Relaxed point defects in CsSiTe2 (I-42m)

Each is one defect in a periodic cell, named by the atoms that it adds and removes. Nearby atoms may have rearranged, and its site needn't be the most stable one. Unless it was free, the lattice is the bulk crystal's, which may come from another functional.

Si in place of one Cs atom (Cs11Si13Te24, charge -2, atomic moments summing to 0.5 μB), loosely relaxed in r2SCAN:
48
Lattice="-12.3419 0 0 0 -12.3419 0 -6.171 -6.171 17.0391" pbc="T T T"
Si -11.349 -0.825 1.243
Cs -3.784 -8.623 1.607
Cs -8.457 -3.856 1.705
Si -12.5 -11.196 1.863
Te -4.598 -4.663 2.039
Te -7.725 -7.767 2.128
Cs -2.394 -1.755 3.044
Te -10.836 -13.637 3.679
Si -11.166 -10.904 3.817
Te -1.496 -10.501 4.022
Si -7.042 -7.022 4.319
Si -5.305 -5.274 4.29
Te -6.181 -3.318 5.709
Te -6.167 -8.884 5.846
Te -8.952 -6.132 5.786
Te -3.387 -6.059 5.788
Si -5.289 -6.941 7.232
Si -7.049 -5.209 7.207
Cs -10.033 -14.548 7.267
Te -13.878 -14.038 7.678
Te -10.748 -10.75 7.674
Cs -14.611 -10.12 7.678
Te -7.796 -4.438 9.402
Te -4.584 -7.653 9.457
Cs -8.44 -8.358 9.608
Cs -3.958 -3.828 9.752
Si -13.145 -13.271 9.871
Si -11.43 -11.494 9.886
Te -15.078 -12.429 11.332
Te -12.267 -15.153 11.373
Te -9.533 -12.323 11.394
Te -12.352 -9.599 11.377
Si -11.437 -13.229 12.839
Si -13.208 -11.533 12.831
Cs -15.996 -8.237 13.117
Cs -8.601 -16.582 13.245
Te -17.108 -16.813 13.336
Te -7.426 -8.027 13.281
Te -13.973 -10.865 15.037
Te -10.739 -13.901 15.06
Cs -10.107 -9.934 15.224
Si -17.678 -17.734 15.56
Cs -14.674 -14.78 15.551
Si -7.111 -7.109 15.562
Te -9.263 -6.299 16.51
Te -15.513 -6.302 16.62
Te -6.139 -15.733 16.94
Te -6.17 -9.034 17.034

Si in place of one Te atom (Cs12Si13Te23, charge -2), loosely relaxed in r2SCAN:
48
Lattice="-12.3419 0 0 0 -12.3419 0 -6.171 -6.171 17.0391" pbc="T T T"
Te -2.871 -12.316 0.008
Te -0.141 -2.811 0.027
Si -11.296 -0.775 1.271
Si -0.854 -11.458 1.414
Cs -8.454 -3.63 1.403
Cs -3.854 -8.47 1.541
Te -7.726 -7.618 2.036
Te -4.593 -4.608 2.058
Cs -10.104 -10.225 3.511
Te -1.62 -10.664 3.636
Cs -2.132 -2.117 3.574
Te -10.746 -1.634 3.572
Si -7.045 -7.008 4.277
Si -5.298 -5.293 4.279
Te -6.193 -8.937 5.73
Te -3.392 -6.162 5.747
Te -8.948 -6.168 5.765
Te -6.149 -3.388 5.754
Cs -10.087 -14.593 7.147
Si -5.299 -7.043 7.208
Si -7.038 -5.288 7.22
Cs -14.557 -10.144 7.302
Te -13.952 -14.044 7.602
Te -10.666 -10.715 7.646
Te -4.537 -7.829 9.388
Te -7.819 -4.494 9.389
Cs -8.415 -8.371 9.738
Si -13.194 -13.254 9.781
Si -11.453 -11.499 9.816
Cs -3.929 -3.936 9.816
Te -15.125 -12.37 11.201
Te -12.33 -15.153 11.26
Te -9.571 -12.369 11.317
Te -12.362 -9.606 11.286
Si -11.503 -13.247 12.747
Si -13.25 -11.533 12.724
Te -16.947 -16.903 13.4
Cs -8.317 -16.344 13.434
Te -7.899 -7.803 13.393
Cs -16.374 -8.336 13.466
Te -10.843 -13.929 14.983
Te -13.98 -10.928 14.953
Cs -10.109 -10.061 15.45
Cs -14.661 -14.946 15.613
Si -7.069 -7.03 15.597
Si -17.476 -17.756 15.705
Te -6.266 -15.689 16.965
Si -15.75 -6.192 16.993

Te in place of one Si atom (Cs12Si11Te25, charge +2), loosely relaxed in r2SCAN:
48
Lattice="-12.3419 0 0 0 -12.3419 0 -6.171 -6.171 17.0391" pbc="T T T"
Te -12.277 -2.775 0.033
Si -0.82 -11.396 1.311
Si -11.414 -0.777 1.398
Cs -4.097 -8.418 1.647
Cs -8.492 -3.878 1.805
Te -7.951 -7.733 2.131
Te -4.706 -4.639 2.204
Te -1.572 -10.599 3.483
Cs -2.197 -2.146 3.612
Te -10.706 -1.374 3.64
Cs -10.231 -9.94 4.273
Si -7.239 -7.031 4.337
Si -5.435 -5.375 4.394
Te -6.55 -8.981 5.843
Te -3.573 -6.353 5.832
Te -9.123 -6.148 5.83
Te -6.232 -3.457 5.865
Cs -3.191 -10.403 6.785
Cs -10.325 -2.71 7.035
Si -5.498 -7.146 7.301
Si -7.188 -5.324 7.305
Te -14.152 -13.989 7.562
Te -9.733 -11.426 8.023
Te -12.171 -10.831 8.825
Te -4.639 -7.99 9.427
Te -7.934 -4.438 9.448
Cs -4.048 -4.12 9.52
Si -13.293 -13.073 9.614
Cs -8.417 -8.166 9.637
Te -11.72 -14.616 10.802
Te -14.981 -12.149 11.272
Te -11.646 -9.702 11.637
Te -9.544 -11.328 12.129
Si -11.325 -13.102 12.801
Si -13.131 -11.554 12.884
Cs -8.247 -16.542 13.186
Cs -16.338 -8.456 13.193
Te -16.753 -16.973 13.255
Te -7.792 -8.004 13.403
Te -10.688 -14.17 14.847
Te -13.77 -10.694 15.02
Si -17.573 -17.695 15.435
Si -6.99 -7.107 15.525
Cs -14.638 -14.72 15.569
Cs -9.888 -10.105 15.855
Te -6.141 -15.734 16.796
Te -15.678 -6.192 16.921
Te -8.906 -6.168 16.934

Te in place of one Si atom (Cs12Si11Te25, charge +1, atomic moments summing to 0.6 μB), loosely relaxed in r2SCAN:
48
Lattice="-12.3419 0 0 0 -12.3419 0 -6.171 -6.171 17.0391" pbc="T T T"
Te -12.295 -2.775 0.075
Si -0.825 -11.388 1.344
Si -11.42 -0.779 1.432
Cs -4.112 -8.403 1.577
Cs -8.478 -3.864 1.688
Te -7.966 -7.734 2.093
Te -4.666 -4.593 2.212
Te -1.59 -10.549 3.497
Cs -2.176 -2.116 3.726
Te -10.666 -1.396 3.656
Cs -10.218 -9.952 4.323
Si -7.21 -7.046 4.292
Si -5.421 -5.369 4.382
Te -6.465 -9.006 5.754
Te -3.561 -6.349 5.824
Te -9.108 -6.187 5.782
Te -6.254 -3.471 5.861
Cs -3.115 -10.467 6.901
Cs -10.396 -2.764 7.089
Si -5.496 -7.173 7.265
Si -7.191 -5.367 7.28
Te -14.246 -14.08 7.611
Te -9.613 -11.507 7.916
Te -12.057 -10.782 8.72
Te -4.695 -8.025 9.402
Te -7.96 -4.54 9.437
Si -13.236 -12.937 9.495
Cs -8.503 -8.277 9.621
Cs -4.083 -4.167 9.575
Te -11.825 -14.574 10.8
Te -14.873 -11.879 11.144
Te -9.446 -11.378 12.152
Te -11.43 -9.467 12.176
Si -11.337 -13.037 12.749
Si -13.059 -11.389 12.859
Cs -16.355 -8.515 13.148
Cs -8.284 -16.516 13.177
Te -16.777 -17.022 13.269
Te -7.776 -7.979 13.427
Te -10.797 -14.204 14.796
Te -13.985 -10.868 15.029
Si -17.585 -17.709 15.462
Cs -14.64 -14.721 15.481
Si -6.999 -7.111 15.559
Cs -10.021 -10.128 15.781
Te -6.138 -15.737 16.817
Te -15.688 -6.184 16.954
Te -8.912 -6.166 16.973

One interstitial Cs atom (Cs25Si24Te48, charge +1), relaxed in r2SCAN:
97
Lattice="12.3419 -12.3419 0 6.171 -6.171 17.0391 -6.171 -18.5129 5.6797" pbc="T T T"
Si 0.852 -0.904 1.474
Cs 3.806 -4.067 1.639
Te 4.693 -7.894 1.972
Te 1.568 -13.999 3.682
Te -1.588 -10.662 3.663
Te 1.564 -1.701 3.661
Cs -2.27 -14.541 3.971
Cs 10.041 -14.512 3.958
Cs 2.278 -10.17 3.955
Si 7.019 -17.541 4.196
Si 5.309 -7.127 4.189
Si 5.363 -19.367 4.291
Te 9.013 -18.355 5.576
Te 3.305 -6.318 5.557
Te 6.23 -28.082 5.702
Te -3.393 -18.57 5.699
Te 3.461 -18.502 5.747
Te 6.154 -15.649 5.702
Te 6.175 -9.021 5.691
Te 6.313 -21.184 5.841
Si 5.321 -29.974 7.169
Si 7.208 -19.197 7.173
Si 5.353 -17.565 7.187
Si 6.969 -7.109 7.185
Si 5.104 -5.481 7.166
Cs 9.719 -22.695 7.285
Cs 2.405 -26.764 7.393
Cs 2.313 -14.299 7.463
Cs 10.018 -10.39 7.458
Te 11.096 -14.405 7.727
Te -1.55 -13.994 7.692
Te 1.27 -10.267 7.738
Te 1.529 -22.906 7.841
Cs 12.369 -18.499 8.505
Te 8.239 -19.769 9.32
Te 4.066 -4.912 9.312
Te 4.608 -29.192 9.365
Te 4.48 -16.886 9.357
Cs 8.462 -28.683 9.623
Cs 4.237 -20.782 9.614
Cs 8.171 -15.907 9.759
Cs 4.188 -8.781 9.779
Si 11.658 -13.397 9.887
Si -0.914 -13.13 9.879
Si 0.706 -11.269 9.9
Si 0.792 -23.811 9.975
Te 9.667 -12.522 11.233
Te 9.497 -24.676 11.349
Te 0.026 -15.015 11.33
Te 2.686 -12.167 11.253
Te 2.688 -24.674 11.433
Te -0.161 -22.002 11.526
Te 12.194 -21.798 11.481
Te 12.515 -15.201 11.478
Si 0.852 -13.1 12.794
Si 11.486 -11.576 12.784
Si 11.371 -23.791 12.86
Cs 8.807 -32.789 12.97
Cs 8.293 -20.823 13.088
Cs 3.958 -16.271 13.129
Cs 8.368 -8.425 13.104
Te 7.732 -29.139 13.381
Te 4.437 -20.146 13.417
Te 7.804 -16.978 13.376
Te 4.517 -7.708 13.376
Te 1.69 -26.301 15.031
Te 1.688 -13.794 14.967
Te 10.604 -10.921 14.95
Te 10.611 -23.151 15.071
Cs 1.934 -22.392 15.293
Cs 10.2 -27.003 15.424
Cs 14.455 -22.258 15.37
Cs 10.26 -14.797 15.36
Si 7.094 -30.035 15.554
Si 5.25 -19.39 15.59
Si 7.034 -17.686 15.577
Si 5.284 -7.014 15.58
Te 9.027 -30.833 17.02
Te 6.15 -28.164 17.024
Te 8.919 -18.589 17.048
Te 15.741 -18.444 17.049
Te 6.217 -15.749 17.037
Te 6.113 -8.951 17.031
Te 6.081 -21.303 17.067
Te 3.373 -18.456 17.055
Si 7.156 -31.72 18.54
Si 6.999 -19.411 18.525
Si 5.301 -17.623 18.516
Cs 14.702 -26.78 18.687
Cs 9.919 -22.59 18.743
Cs 10.193 -34.717 18.759
Te 13.815 -22.95 19.02
Te 1.669 -23.109 19.07
Te 10.813 -26.419 19.182
Te 7.927 -32.333 20.755
Cs 8.203 -28.459 21.111
Si 0.894 -23.829 21.265
